Relaxed surfaces of Zr6Si7Pd16 (R3m)

Miller indices refer to the conventional cell with roughly a = 8.6 Å, c = 21.1 Å. A slab's termination, or an adsorbate's site, needn't be the most stable one. Unless it was free, the lattice is the bulk crystal's, which may come from another functional.

A (0001) slab (32 Pd, 14 Si and 12 Zr atoms), relaxed in r2SCAN with the first 22 atoms held:
58
Lattice="8.63 0 0 -4.315 7.4738 0 0 0 27.8406" pbc="T T F"
Pd 4.315 0.13 11.655
Pd 2.27 3.672 11.655
Pd 6.36 3.672 11.655
Si 0 2.549 12.509
Si -2.108 6.199 12.509
Si 2.108 6.199 12.509
Si 0 0 12.56
Pd 4.315 2.491 12.635
Pd 0 4.983 12.612
Pd 2.119 1.223 13.274
Pd 6.511 1.223 13.274
Pd 4.315 5.027 13.274
Zr -1.822 3.931 14.567
Zr 1.822 3.931 14.567
Zr 0 7.086 14.567
Pd 0 1.736 14.929
Pd -2.812 6.606 14.929
Pd 2.812 6.606 14.929
Pd 4.315 2.491 15.137
Si 2.141 1.236 16.093
Si 6.489 1.236 16.093
Si 4.315 5.001 16.093
Zr 0 2.264 7.715
Zr -2.355 6.342 7.715
Zr 2.355 6.342 7.715
Pd 0 4.983 7.846
Pd 2.67 1.541 7.89
Pd 5.96 1.541 7.89
Pd 4.315 4.391 7.89
Si 4.315 0.043 8.997
Si 2.195 3.715 8.997
Si 6.435 3.715 8.997
Pd 4.315 2.491 9.973
Pd 0 3.296 10.144
Pd -1.461 5.826 10.144
Pd 1.461 5.826 10.144
Zr 1.705 0.985 10.466
Zr 6.925 0.985 10.466
Zr 4.315 5.505 10.466
Pd 0 0 17.211
Pd 4.315 0.755 17.206
Pd 2.811 3.359 17.206
Pd 5.819 3.359 17.206
Zr 0 2.965 17.431
Zr -1.747 5.991 17.431
Zr 1.747 5.991 17.431
Pd 2.03 1.172 18.775
Pd 6.6 1.172 18.775
Pd 4.315 5.129 18.775
Si 0 4.983 19.448
Si 4.315 0.098 19.535
Si 2.243 3.688 19.535
Si 6.387 3.688 19.535
Pd 4.315 2.491 19.739
Pd 0 0 20.058
Pd 0 2.699 20.106
Pd -1.978 6.125 20.106
Pd 1.978 6.125 20.106

A (01-12) slab (32 Pd, 14 Si and 12 Zr atoms), relaxed in r2SCAN with the first 26 atoms held:
58
Lattice="8.63 0 0 0 8.6465 0 0 0 26.8093" pbc="T T F"
Si 0 4.34 11.089
Zr 1.822 6.818 11.145
Zr 6.808 6.818 11.145
Si 4.315 0.036 11.15
Zr 1.722 1.758 11.17
Zr 6.908 1.758 11.17
Pd 4.315 4.41 11.208
Pd 4.315 2.248 12.574
Pd 2.119 4.202 12.613
Pd 6.511 4.202 12.613
Pd 4.315 6.455 12.651
Pd 2.807 0.003 13.133
Pd 5.823 0.003 13.133
Pd 0 5.849 13.148
Si 0 2.913 13.201
Zr 0 0.039 13.608
Si 2.207 2.137 14.213
Si 6.423 2.137 14.213
Si 2.141 6.513 14.227
Si 6.489 6.513 14.227
Zr 4.315 4.33 14.674
Pd 4.315 1.52 15.267
Pd 1.503 4.349 15.276
Pd 7.127 4.349 15.276
Pd 4.315 7.145 15.267
Pd 0 2.087 15.612
Zr 4.315 4.427 8.004
Si 2.213 2.207 8.303
Si 6.417 2.207 8.303
Si 2.224 6.426 8.252
Si 6.406 6.426 8.252
Zr 0 8.636 8.75
Pd 0 2.792 9.025
Pd 0 5.858 9.019
Pd 2.78 0.01 9.061
Pd 5.85 0.01 9.061
Pd 4.315 2.212 9.712
Pd 2.184 4.304 9.704
Pd 6.446 4.304 9.704
Pd 4.315 6.536 9.715
Pd 1.961 0.051 15.836
Pd 6.669 0.051 15.836
Pd 0 6.774 15.802
Si 0 4.511 17.174
Zr 2.457 6.203 17.19
Zr 6.173 6.203 17.19
Si 4.315 0.042 17.25
Zr 2.231 2.374 17.331
Zr 6.399 2.374 17.331
Pd 0 0.479 17.807
Pd 0 6.361 18.591
Pd 2.507 8.401 18.793
Pd 6.122 8.401 18.793
Pd 4.315 2.008 18.939
Pd 0 3.08 18.909
Pd 2.942 4.469 19.056
Pd 5.688 4.469 19.056
Si 4.315 6.727 19.182

A (01-12) slab (64 Pd, 28 Si and 24 Zr atoms), relaxed in r2SCAN with the first 52 atoms held:
116
Lattice="8.63 0 0 0 17.293 0 0 0 26.8093" pbc="T T F"
Si 0 4.34 11.089
Zr 1.822 6.818 11.145
Zr 6.808 6.818 11.145
Si 0 12.986 11.089
Zr 1.822 15.465 11.145
Zr 6.808 15.465 11.145
Si 4.315 0.036 11.15
Zr 1.722 1.758 11.17
Zr 6.908 1.758 11.17
Pd 4.315 4.41 11.208
Si 4.315 8.682 11.15
Zr 1.722 10.404 11.17
Zr 6.908 10.404 11.17
Pd 4.315 13.056 11.208
Pd 4.315 2.248 12.574
Pd 2.119 4.202 12.613
Pd 6.511 4.202 12.613
Pd 4.315 10.894 12.574
Pd 2.119 12.848 12.613
Pd 6.511 12.848 12.613
Pd 4.315 6.455 12.651
Pd 4.315 15.102 12.651
Pd 2.807 0.003 13.133
Pd 5.823 0.003 13.133
Pd 0 5.849 13.148
Pd 2.807 8.65 13.133
Pd 5.823 8.65 13.133
Pd 0 14.496 13.148
Si 0 2.913 13.201
Si 0 11.559 13.201
Zr 0 0.039 13.608
Zr 0 8.686 13.608
Si 2.207 2.137 14.213
Si 6.423 2.137 14.213
Si 2.141 6.513 14.227
Si 6.489 6.513 14.227
Si 2.207 10.783 14.213
Si 6.423 10.783 14.213
Si 2.141 15.16 14.227
Si 6.489 15.16 14.227
Zr 4.315 4.33 14.674
Zr 4.315 12.976 14.674
Pd 4.315 1.52 15.267
Pd 1.503 4.349 15.276
Pd 7.127 4.349 15.276
Pd 4.315 7.145 15.267
Pd 4.315 10.167 15.267
Pd 1.503 12.995 15.276
Pd 7.127 12.995 15.276
Pd 4.315 15.792 15.267
Pd 0 2.087 15.612
Pd 0 10.733 15.612
Zr 4.28 4.443 8.006
Zr 4.28 13.089 8.006
Si 2.219 2.214 8.299
Si 6.428 2.199 8.312
Si 2.223 6.431 8.253
Si 6.406 6.429 8.255
Si 6.428 10.846 8.312
Si 2.219 10.86 8.299
Si 2.223 15.078 8.253
Si 6.406 15.076 8.255
Zr 0.002 8.636 8.747
Zr 0.002 17.282 8.747
Pd 0.005 2.794 9.024
Pd -0.001 5.862 9.021
Pd 0.005 11.441 9.024
Pd -0.001 14.508 9.021
Pd 2.783 0.015 9.059
Pd 5.846 0.01 9.06
Pd 2.783 8.662 9.059
Pd 5.846 8.657 9.06
Pd 4.321 2.217 9.707
Pd 2.179 4.305 9.716
Pd 6.443 4.3 9.688
Pd 4.317 6.539 9.721
Pd 4.321 10.863 9.707
Pd 6.443 12.947 9.688
Pd 2.179 12.952 9.716
Pd 4.317 15.185 9.721
Pd 1.982 0.01 15.797
Pd 6.663 0.073 15.807
Pd 0.019 6.735 15.754
Pd 1.982 8.657 15.797
Pd 6.663 8.719 15.807
Pd 0.019 15.381 15.754
Si 4.296 0.007 17.217
Zr 2.355 2.408 17.216
Zr 6.008 2.587 17.215
Si 0.013 4.359 17.249
Zr 2.561 6.06 17.206
Zr 6.267 6.276 17.205
Si 4.296 8.653 17.217
Zr 2.355 11.054 17.216
Zr 6.008 11.233 17.215
Si 0.013 13.005 17.249
Zr 2.561 14.706 17.206
Zr 6.267 14.923 17.205
Pd 0.021 0.129 17.652
Pd 0.021 8.776 17.652
Pd 4.434 4.573 18.409
Pd 4.434 13.219 18.409
Pd 8.263 2.52 18.625
Pd 0.162 6.284 18.58
Pd 8.263 11.167 18.625
Pd 0.162 14.931 18.58
Pd 6.171 0.028 18.701
Pd 2.459 8.306 18.725
Pd 6.171 8.675 18.701
Pd 2.459 16.953 18.725
Pd 4.136 1.948 19.088
Pd 1.829 4.139 19.127
Pd 4.136 10.594 19.088
Pd 1.829 12.785 19.127
Si 4.447 6.998 19.189
Si 4.447 15.645 19.189
